Relaxed surfaces of YTi4Co5 (P4/mmm)

Miller indices refer to the conventional cell with roughly a = 3.0 Å, c = 15.6 Å. A slab's termination, or an adsorbate's site, needn't be the most stable one. Unless it was free, the lattice is the bulk crystal's, which may come from another functional.

A (110) slab (20 Co, 16 Ti and 4 Y atoms, net moment 3.3 μB), relaxed in RPBE:
40
Lattice="4.3015 0 0 0 15.8481 0 0 0 21.7522" pbc="T T F"
Y 0 0 7.098
Ti 0 3.365 7.662
Ti 0 6.415 7.683
Ti 0 9.433 7.683
Ti 0 12.483 7.662
Co 2.151 2.079 7.824
Co 2.151 13.769 7.824
Co 2.151 4.968 7.935
Co 2.151 7.924 7.942
Co 2.151 10.88 7.935
Y 2.151 0 9.663
Co 0 2.035 9.725
Co 0 13.813 9.725
Ti 2.151 3.354 9.804
Co 0 4.951 9.78
Ti 2.151 6.405 9.808
Co 0 7.924 9.772
Ti 2.151 9.443 9.808
Co 0 10.897 9.78
Ti 2.151 12.494 9.804
Ti 0 3.354 11.948
Ti 0 6.405 11.944
Ti 0 9.443 11.944
Ti 0 12.494 11.948
Co 2.151 2.035 12.027
Co 2.151 4.951 11.973
Co 2.151 7.924 11.98
Co 2.151 10.897 11.973
Co 2.151 13.813 12.027
Y 0 0 12.089
Co 0 4.968 13.817
Co 0 7.924 13.81
Co 0 10.88 13.817
Co 0 2.079 13.928
Co 0 13.769 13.928
Ti 2.151 3.365 14.09
Ti 2.151 6.415 14.07
Ti 2.151 9.433 14.07
Ti 2.151 12.483 14.09
Y 2.151 0 14.654

A (110) slab with C added as an adsorbate (1 C, 40 Co, 32 Ti and 8 Y atoms, net moment 8 μB), relaxed in RPBE with the first 40 atoms held:
81
Lattice="8.6029 0 0 0 15.8481 0 0 0 21.7522" pbc="T T F"
Y 0 0 5.848
Y 4.301 0 5.848
Ti 0 3.365 6.412
Ti 4.301 3.365 6.412
Ti 0 6.415 6.433
Ti 4.301 6.415 6.433
Ti 0 9.433 6.433
Ti 4.301 9.433 6.433
Ti 0 12.483 6.412
Ti 4.301 12.483 6.412
Co 2.151 2.08 6.575
Co 6.452 2.08 6.575
Co 2.151 13.768 6.575
Co 6.452 13.768 6.575
Co 2.151 4.968 6.685
Co 6.452 4.968 6.685
Co 2.151 7.924 6.692
Co 6.452 7.924 6.692
Co 2.151 10.88 6.685
Co 6.452 10.88 6.685
Y 2.151 0 8.413
Y 6.452 0 8.413
Co 0 2.036 8.475
Co 4.301 2.036 8.475
Co 0 4.951 8.53
Co 4.301 4.951 8.53
Co 0 7.924 8.522
Co 4.301 7.924 8.522
Co 0 10.897 8.53
Co 4.301 10.897 8.53
Co 0 13.812 8.475
Co 4.301 13.812 8.475
Ti 2.151 3.354 8.554
Ti 6.452 3.354 8.554
Ti 2.151 6.405 8.558
Ti 6.452 6.405 8.558
Ti 2.151 9.443 8.558
Ti 6.452 9.443 8.558
Ti 2.151 12.494 8.554
Ti 6.452 12.494 8.554
Ti 0 3.281 10.661
Ti 4.301 3.337 10.698
Ti 4.301 6.396 10.712
Ti 4.301 9.445 10.692
Ti 0 9.501 10.659
Co 2.16 10.921 10.714
Co 6.443 10.921 10.714
Ti 0 12.52 10.697
Ti 4.301 12.502 10.692
Co 2.16 1.999 10.757
Co 6.443 1.999 10.757
Co 2.125 4.929 10.751
Co 6.478 4.929 10.751
Ti 0 6.394 10.751
Co 2.127 7.935 10.757
Co 6.476 7.935 10.757
Co 2.153 13.822 10.769
Co 6.45 13.822 10.769
Y 0 15.824 10.834
Y 4.301 15.834 10.833
Co 0 4.685 12.613
Co 4.301 4.922 12.567
Co 4.301 7.931 12.563
Co 0 8.199 12.626
Co 0 10.942 12.561
Co 4.301 10.935 12.557
Co 0 1.991 12.678
Co 4.301 2.008 12.672
Co 0 13.802 12.69
Co 4.301 13.784 12.683
Ti 2.156 3.3 12.836
Ti 6.447 3.3 12.836
Ti 2.177 9.485 12.825
Ti 6.426 9.485 12.825
Ti 2.141 12.508 12.84
Ti 6.461 12.508 12.84
Ti 2.162 6.414 12.869
Ti 6.441 6.414 12.869
C 0 6.444 13.085
Y 2.163 15.819 13.431
Y 6.44 15.819 13.431

A (110) slab with C added as an adsorbate (1 C, 40 Co, 32 Ti and 8 Y atoms, net moment 7 μB), relaxed in RPBE with the first 40 atoms held:
81
Lattice="8.6029 0 0 0 15.8481 0 0 0 21.7522" pbc="T T F"
Y 0 0 5.848
Y 4.301 0 5.848
Ti 0 3.365 6.412
Ti 4.301 3.365 6.412
Ti 0 6.415 6.433
Ti 4.301 6.415 6.433
Ti 0 9.433 6.433
Ti 4.301 9.433 6.433
Ti 0 12.483 6.412
Ti 4.301 12.483 6.412
Co 2.151 2.08 6.575
Co 6.452 2.08 6.575
Co 2.151 13.768 6.575
Co 6.452 13.768 6.575
Co 2.151 4.968 6.685
Co 6.452 4.968 6.685
Co 2.151 7.924 6.692
Co 6.452 7.924 6.692
Co 2.151 10.88 6.685
Co 6.452 10.88 6.685
Y 2.151 0 8.413
Y 6.452 0 8.413
Co 0 2.036 8.475
Co 4.301 2.036 8.475
Co 0 4.951 8.53
Co 4.301 4.951 8.53
Co 0 7.924 8.522
Co 4.301 7.924 8.522
Co 0 10.897 8.53
Co 4.301 10.897 8.53
Co 0 13.812 8.475
Co 4.301 13.812 8.475
Ti 2.151 3.354 8.554
Ti 6.452 3.354 8.554
Ti 2.151 6.405 8.558
Ti 6.452 6.405 8.558
Ti 2.151 9.443 8.558
Ti 6.452 9.443 8.558
Ti 2.151 12.494 8.554
Ti 6.452 12.494 8.554
Ti 0 3.353 10.705
Ti 4.301 3.366 10.694
Co 2.143 4.952 10.735
Co 6.46 4.952 10.735
Ti 0 6.402 10.696
Ti 4.301 6.409 10.696
Co 2.146 7.924 10.732
Co 6.457 7.924 10.732
Ti 0 9.446 10.696
Ti 4.301 9.439 10.696
Co 2.143 10.896 10.735
Co 6.46 10.896 10.735
Ti 0 12.495 10.705
Ti 4.301 12.482 10.694
Y 4.304 0 10.816
Y 8.601 0 10.796
Co 2.138 2.078 10.793
Co 6.465 2.081 10.793
Co 2.138 13.77 10.793
Co 6.465 13.767 10.793
Co 0 4.902 12.575
Co 4.301 4.972 12.562
Co 0 7.924 12.559
Co 4.301 7.924 12.557
Co 0 10.946 12.575
Co 4.301 10.876 12.562
Co 4.302 2.107 12.675
Co 4.302 13.742 12.675
Co 0 1.821 12.778
Ti 2.155 3.366 12.849
Ti 6.448 3.367 12.849
Ti 2.144 6.413 12.827
Ti 6.459 6.413 12.827
Ti 2.144 9.435 12.827
Ti 6.459 9.435 12.827
Ti 2.155 12.482 12.849
Ti 6.448 12.481 12.849
Co 0 14.027 12.778
C 0 0 13.205
Y 2.385 0 13.503
Y 6.219 0 13.506

A (110) slab with O added as an adsorbate (40 Co, 1 O, 32 Ti and 8 Y atoms, net moment 7.2 μB), relaxed in RPBE with the first 40 atoms held:
81
Lattice="8.6029 0 0 0 15.8481 0 0 0 21.7522" pbc="T T F"
Y 0 0 5.848
Y 4.301 0 5.848
Ti 0 3.365 6.412
Ti 4.301 3.365 6.412
Ti 0 6.415 6.433
Ti 4.301 6.415 6.433
Ti 0 9.433 6.433
Ti 4.301 9.433 6.433
Ti 0 12.483 6.412
Ti 4.301 12.483 6.412
Co 2.151 2.08 6.575
Co 6.452 2.08 6.575
Co 2.151 13.768 6.575
Co 6.452 13.768 6.575
Co 2.151 4.968 6.685
Co 6.452 4.968 6.685
Co 2.151 7.924 6.692
Co 6.452 7.924 6.692
Co 2.151 10.88 6.685
Co 6.452 10.88 6.685
Y 2.151 0 8.413
Y 6.452 0 8.413
Co 0 2.036 8.475
Co 4.301 2.036 8.475
Co 0 4.951 8.53
Co 4.301 4.951 8.53
Co 0 7.924 8.522
Co 4.301 7.924 8.522
Co 0 10.897 8.53
Co 4.301 10.897 8.53
Co 0 13.812 8.475
Co 4.301 13.812 8.475
Ti 2.151 3.354 8.554
Ti 6.452 3.354 8.554
Ti 2.151 6.405 8.558
Ti 6.452 6.405 8.558
Ti 2.151 9.443 8.558
Ti 6.452 9.443 8.558
Ti 2.151 12.494 8.554
Ti 6.452 12.494 8.554
Ti 0.002 3.352 10.694
Ti 4.298 3.355 10.698
Co 2.151 4.939 10.703
Co 6.45 4.945 10.716
Ti 0.01 6.401 10.704
Ti 4.292 6.398 10.693
Co 2.154 7.924 10.706
Co 6.49 7.924 10.734
Ti 0.01 9.447 10.704
Ti 4.292 9.45 10.693
Co 2.151 10.909 10.703
Co 6.45 10.903 10.716
Ti 0.002 12.496 10.694
Ti 4.298 12.493 10.698
Y 4.301 0 10.843
Y 8.602 0 10.839
Co 2.15 2.03 10.777
Co 6.45 2.031 10.771
Co 2.15 13.818 10.777
Co 6.45 13.817 10.771
Co 0.001 4.932 12.542
Co 4.385 7.924 12.508
Co 0.001 10.916 12.542
Co 4.293 4.959 12.569
Co 8.434 7.924 12.633
Co 4.293 10.889 12.569
Co 4.3 2.074 12.679
Co 8.598 2.066 12.681
Co 4.3 13.774 12.679
Co 8.598 13.782 12.681
Ti 6.449 3.344 12.832
Ti 2.149 3.369 12.832
Ti 6.429 6.4 12.812
Ti 6.429 9.448 12.812
Ti 2.149 12.479 12.832
Ti 6.449 12.504 12.832
Ti 2.127 6.451 12.899
Ti 2.127 9.397 12.899
Y 2.146 0 13.41
Y 6.457 0 13.411
O 1.374 7.924 13.859

A (110) slab with O added as an adsorbate (40 Co, 1 O, 32 Ti and 8 Y atoms, net moment 6.9 μB), relaxed in RPBE with the first 40 atoms held:
81
Lattice="8.6029 0 0 0 15.8481 0 0 0 21.7522" pbc="T T F"
Y 0 0 5.848
Y 4.301 0 5.848
Ti 0 3.365 6.412
Ti 4.301 3.365 6.412
Ti 0 6.415 6.433
Ti 4.301 6.415 6.433
Ti 0 9.433 6.433
Ti 4.301 9.433 6.433
Ti 0 12.483 6.412
Ti 4.301 12.483 6.412
Co 2.151 2.08 6.575
Co 6.452 2.08 6.575
Co 2.151 13.768 6.575
Co 6.452 13.768 6.575
Co 2.151 4.968 6.685
Co 6.452 4.968 6.685
Co 2.151 7.924 6.692
Co 6.452 7.924 6.692
Co 2.151 10.88 6.685
Co 6.452 10.88 6.685
Y 2.151 0 8.413
Y 6.452 0 8.413
Co 0 2.036 8.475
Co 4.301 2.036 8.475
Co 0 4.951 8.53
Co 4.301 4.951 8.53
Co 0 7.924 8.522
Co 4.301 7.924 8.522
Co 0 10.897 8.53
Co 4.301 10.897 8.53
Co 0 13.812 8.475
Co 4.301 13.812 8.475
Ti 2.151 3.354 8.554
Ti 6.452 3.354 8.554
Ti 2.151 6.405 8.558
Ti 6.452 6.405 8.558
Ti 2.151 9.443 8.558
Ti 6.452 9.443 8.558
Ti 2.151 12.494 8.554
Ti 6.452 12.494 8.554
Co 2.156 2.111 10.739
Ti 0.007 3.346 10.721
Ti 4.295 3.372 10.689
Co 2.154 4.981 10.706
Co 6.454 4.953 10.717
Ti 0.002 6.403 10.689
Ti 4.3 6.404 10.691
Co 2.152 7.925 10.729
Co 6.452 7.927 10.725
Ti 0.002 9.44 10.696
Ti 4.3 9.44 10.694
Co 2.15 10.882 10.726
Co 6.454 10.892 10.72
Ti 4.303 12.489 10.697
Ti 8.602 12.491 10.698
Co 6.469 1.991 10.785
Co 2.148 13.759 10.772
Co 6.45 13.831 10.77
Y 0.038 15.846 10.859
Y 4.23 15.844 10.853
Co 0.004 4.988 12.54
Co 4.372 2.118 12.62
Co 4.306 4.974 12.575
Co 4.305 7.921 12.56
Co 8.598 7.922 12.563
Co 0.003 10.874 12.569
Co 4.301 10.871 12.568
Co 4.336 13.737 12.684
Co 8.6 13.752 12.683
Co 8.392 2.025 12.753
Ti 6.427 3.377 12.842
Ti 2.159 6.386 12.807
Ti 6.445 6.429 12.812
Ti 2.151 9.42 12.823
Ti 6.454 9.433 12.821
Ti 2.149 12.468 12.836
Ti 6.454 12.471 12.834
Ti 2.134 3.285 12.926
Y 6.403 15.825 13.361
Y 2.116 0.043 13.536
O 1.271 1.978 13.999

A (110) slab with O added as an adsorbate (40 Co, 1 O, 32 Ti and 8 Y atoms, net moment 7.4 μB), relaxed in RPBE with the first 40 atoms held:
81
Lattice="8.6029 0 0 0 15.8481 0 0 0 21.7522" pbc="T T F"
Y 0 0 5.848
Y 4.301 0 5.848
Ti 0 3.365 6.412
Ti 4.301 3.365 6.412
Ti 0 6.415 6.433
Ti 4.301 6.415 6.433
Ti 0 9.433 6.433
Ti 4.301 9.433 6.433
Ti 0 12.483 6.412
Ti 4.301 12.483 6.412
Co 2.151 2.08 6.575
Co 6.452 2.08 6.575
Co 2.151 13.768 6.575
Co 6.452 13.768 6.575
Co 2.151 4.968 6.685
Co 6.452 4.968 6.685
Co 2.151 7.924 6.692
Co 6.452 7.924 6.692
Co 2.151 10.88 6.685
Co 6.452 10.88 6.685
Y 2.151 0 8.413
Y 6.452 0 8.413
Co 0 2.036 8.475
Co 4.301 2.036 8.475
Co 0 4.951 8.53
Co 4.301 4.951 8.53
Co 0 7.924 8.522
Co 4.301 7.924 8.522
Co 0 10.897 8.53
Co 4.301 10.897 8.53
Co 0 13.812 8.475
Co 4.301 13.812 8.475
Ti 2.151 3.354 8.554
Ti 6.452 3.354 8.554
Ti 2.151 6.405 8.558
Ti 6.452 6.405 8.558
Ti 2.151 9.443 8.558
Ti 6.452 9.443 8.558
Ti 2.151 12.494 8.554
Ti 6.452 12.494 8.554
Ti 0 3.356 10.701
Ti 4.301 3.354 10.689
Co 2.151 4.96 10.723
Co 6.452 4.96 10.723
Ti 0 6.404 10.695
Ti 4.301 6.408 10.693
Co 2.147 7.924 10.729
Co 6.456 7.924 10.729
Ti 0 9.444 10.695
Ti 4.301 9.44 10.693
Co 2.151 10.888 10.723
Co 6.452 10.888 10.723
Ti 0 12.492 10.701
Ti 4.301 12.494 10.689
Co 2.151 2.048 10.78
Co 6.452 2.048 10.78
Co 2.151 13.8 10.78
Co 6.452 13.8 10.78
Y 0 0 10.897
Y 4.301 0 10.851
Co 0 4.942 12.583
Co 4.301 4.977 12.564
Co 0 7.924 12.563
Co 4.301 7.924 12.558
Co 0 10.906 12.583
Co 4.301 10.871 12.564
Co 4.301 2.087 12.687
Co 0 2.162 12.724
Co 0 13.686 12.724
Co 4.301 13.761 12.687
Ti 2.187 3.393 12.837
Ti 6.416 3.393 12.837
Ti 2.143 6.417 12.828
Ti 6.46 6.417 12.828
Ti 2.143 9.431 12.828
Ti 6.46 9.431 12.828
Ti 2.187 12.455 12.837
Ti 6.416 12.455 12.837
O 0 0 13.219
Y 2.212 0 13.476
Y 6.391 0 13.476
